Relaxed structures: P63/mmc Zn(0001) on Fm-3m ThGe(100)

15 cells of Zn(0001) on 5 of ThGe(100), with [25-70] along [01-3]; the film is strained by +3.4% and −0.5% in the plane and −3.4% along its normal. The learned potential PET-MAD placed the film on the substrate, for up to three pairs of terminations. DFT then relaxed up to 6 Å on each side of the interface, with the rest of the substrate held and the rest of the film rigid, and the same atoms of each slab alone.

The interface (Ge20Th20Zn75), relaxed in r2SCAN+rVV10:
115
Lattice="4.2951 8.5902 0 -8.5902 4.2951 0 0 0 34.56" pbc="T T F"
Ge -8.583 4.295 6.819
Ge -4.288 4.295 6.819
Ge 0.007 4.295 6.819
Ge -4.288 8.59 6.819
Ge 0.007 8.59 6.819
Th -2.142 2.148 6.988
Th -6.438 6.444 6.988
Th -2.142 6.444 6.988
Th 2.153 6.444 6.988
Th -2.142 10.739 6.988
Th 0.002 0.004 9.938
Ge -2.15 2.153 9.92
Th -4.293 4.299 9.938
Th 0.002 4.299 9.938
Ge -6.445 6.448 9.92
Ge -2.15 6.448 9.92
Ge 2.146 6.448 9.92
Th -4.293 8.595 9.938
Th 0.002 8.595 9.938
Ge -2.149 10.743 9.92
Th -2.138 2.167 12.895
Ge -4.299 4.31 12.946
Th 2.161 6.428 12.901
Ge -0.004 8.593 12.936
Th -2.146 10.734 12.95
Ge -8.57 4.299 12.963
Ge 0.016 4.291 12.971
Th -6.425 6.446 12.971
Th -2.153 6.444 12.966
Ge -4.284 8.581 12.976
Ge -2.1 2.176 15.782
Ge 2.155 6.436 15.785
Th -4.278 4.237 15.921
Th 0.069 8.604 15.906
Th 0.021 4.326 16.046
Th -4.272 8.584 15.98
Th 4.233 8.593 15.972
Ge -2.157 10.74 16.027
Ge -6.428 6.435 16.134
Ge -2.111 6.422 16.061
Zn -1.792 2.457 18.219
Zn 1.781 6.625 18.209
Zn -1.753 9.726 18.396
Zn 0.815 2.006 18.524
Zn -2.518 5.134 18.463
Zn -6.771 3.712 18.622
Zn -5.12 5.833 18.607
Zn -0.814 7.084 18.67
Zn -6.073 8.377 18.781
Zn -4.314 10.343 18.916
Zn -4.25 3.131 19.026
Zn -3.428 7.765 19.034
Zn 0.839 9.103 19.02
Zn -0.027 4.512 19.124
Zn 3.463 8.581 19.051
Zn -6.271 6.75 20.928
Zn -2.771 10.784 21.014
Zn -2.779 3.638 21.138
Zn -1.137 5.664 21.119
Zn -3.689 6.176 21.136
Zn -1.934 8.218 21.136
Zn -1.957 1.07 21.157
Zn -0.239 3.02 21.235
Zn -5.405 4.22 21.161
Zn -7.949 4.778 21.193
Zn 1.488 5.061 21.19
Zn 3.188 7.045 21.178
Zn 0.623 7.597 21.181
Zn -4.545 8.788 21.24
Zn -0.243 10.209 21.213
Zn 0.895 1.998 23.423
Zn -1.682 2.571 23.423
Zn -4.259 3.144 23.423
Zn -6.836 3.716 23.423
Zn 0.036 4.575 23.423
Zn -2.541 5.148 23.423
Zn -5.118 5.721 23.423
Zn 1.755 6.58 23.423
Zn -0.823 7.152 23.423
Zn -3.4 7.725 23.423
Zn -5.977 8.298 23.423
Zn 3.473 8.584 23.423
Zn 0.895 9.157 23.423
Zn -1.682 9.729 23.423
Zn -4.259 10.302 23.423
Zn -1.975 1.044 25.667
Zn -0.257 3.048 25.667
Zn -2.834 3.621 25.667
Zn -5.411 4.193 25.667
Zn -7.988 4.766 25.667
Zn 1.461 5.052 25.667
Zn -1.116 5.625 25.667
Zn -3.693 6.198 25.667
Zn -6.27 6.77 25.667
Zn 3.179 7.057 25.667
Zn 0.602 7.629 25.667
Zn -1.975 8.202 25.667
Zn -4.552 8.775 25.667
Zn -0.257 10.206 25.667
Zn -2.834 10.779 25.667
Zn 0.886 2 27.998
Zn -1.691 2.573 27.998
Zn -4.268 3.146 27.998
Zn -6.845 3.718 27.998
Zn 0.027 4.577 27.998
Zn -2.55 5.15 27.998
Zn -5.127 5.723 27.998
Zn 1.745 6.582 27.998
Zn -0.832 7.154 27.998
Zn -3.409 7.727 27.998
Zn -5.986 8.3 27.998
Zn 3.463 8.586 27.998
Zn 0.886 9.159 27.998
Zn -1.691 9.732 27.998
Zn -4.268 10.304 27.998

The strained slab of P63/mmc Zn(0001) alone (Zn75), relaxed in r2SCAN+rVV10:
75
Lattice="4.2951 8.5902 0 -8.5902 4.2951 0 0 0 22.4" pbc="T T F"
Zn 0.928 2.007 6.627
Zn -1.65 2.58 6.627
Zn -4.226 3.153 6.627
Zn -6.804 3.726 6.627
Zn 0.069 4.585 6.627
Zn -2.508 5.157 6.627
Zn -5.085 5.73 6.627
Zn 1.787 6.589 6.627
Zn -0.79 7.162 6.627
Zn -3.367 7.734 6.627
Zn -5.945 8.307 6.627
Zn 3.505 8.593 6.627
Zn 0.928 9.166 6.627
Zn -1.649 9.739 6.627
Zn -4.227 10.311 6.627
Zn -1.934 1.051 8.958
Zn -0.216 3.055 8.958
Zn -2.793 3.628 8.958
Zn -5.37 4.201 8.958
Zn -7.947 4.773 8.958
Zn 1.502 5.06 8.958
Zn -1.075 5.632 8.958
Zn -3.652 6.205 8.958
Zn -6.229 6.778 8.958
Zn 3.221 7.064 8.958
Zn 0.644 7.637 8.958
Zn -1.934 8.209 8.958
Zn -4.511 8.782 8.958
Zn -0.215 10.214 8.958
Zn -2.793 10.786 8.958
Zn 0.938 2.005 11.198
Zn -1.639 2.578 11.198
Zn -4.216 3.151 11.198
Zn -6.793 3.723 11.198
Zn 0.079 4.582 11.198
Zn -2.498 5.155 11.198
Zn -5.075 5.728 11.198
Zn 1.797 6.587 11.198
Zn -0.78 7.16 11.198
Zn -3.357 7.732 11.198
Zn -5.934 8.305 11.198
Zn 3.515 8.591 11.198
Zn 0.938 9.164 11.198
Zn -1.639 9.736 11.198
Zn -4.216 10.309 11.198
Zn -1.932 1.051 13.442
Zn -0.214 3.055 13.442
Zn -2.791 3.627 13.442
Zn -5.368 4.2 13.442
Zn -7.945 4.773 13.442
Zn 1.504 5.059 13.442
Zn -1.073 5.632 13.442
Zn -3.65 6.205 13.442
Zn -6.227 6.777 13.442
Zn 3.222 7.064 13.442
Zn 0.645 7.636 13.442
Zn -1.932 8.209 13.442
Zn -4.509 8.782 13.442
Zn -0.214 10.213 13.442
Zn -2.791 10.786 13.442
Zn 0.929 2.007 15.774
Zn -1.648 2.58 15.774
Zn -4.225 3.153 15.774
Zn -6.802 3.725 15.774
Zn 0.07 4.584 15.774
Zn -2.507 5.157 15.774
Zn -5.084 5.73 15.774
Zn 1.788 6.589 15.774
Zn -0.789 7.162 15.774
Zn -3.366 7.734 15.774
Zn -5.943 8.307 15.774
Zn 3.506 8.593 15.774
Zn 0.929 9.166 15.774
Zn -1.648 9.739 15.774
Zn -4.225 10.311 15.774
